Relaxed crystal structures

TiSn2O6 (Pbcn), no spin, relaxed in r2SCAN:
{"group": "Pbcn", "cell": {"a": 14.011, "b": 5.666, "c": 5.122}, "sites": [["Ti", "4c", 0, 0.1582, 0.25], ["Sn", "8d", 0.1641, 0.3296, 0.7424], ["O", "8d", 0.0875, 0.3778, 0.4016], ["O", "8d", 0.0724, 0.1094, 0.9275], ["O", "8d", 0.2559, 0.1008, 0.5683]]}

Ti2SnO6 (P21/c), relaxed in r2SCAN:
{"group": "P2_1/n", "cell": {"a": 4.658, "b": 4.658, "c": 9.12, "beta": 90.07}, "sites": [["Sn", "2a", 0, 0, 0], ["Ti", "4e", -0.0027, 0.02, 0.3342], ["O", "4e", 0.3123, 0.3117, -0.0003], ["O", "4e", 0.2995, 0.3, 0.3272], ["O", "4e", 0.3009, 0.3003, 0.6735]]}
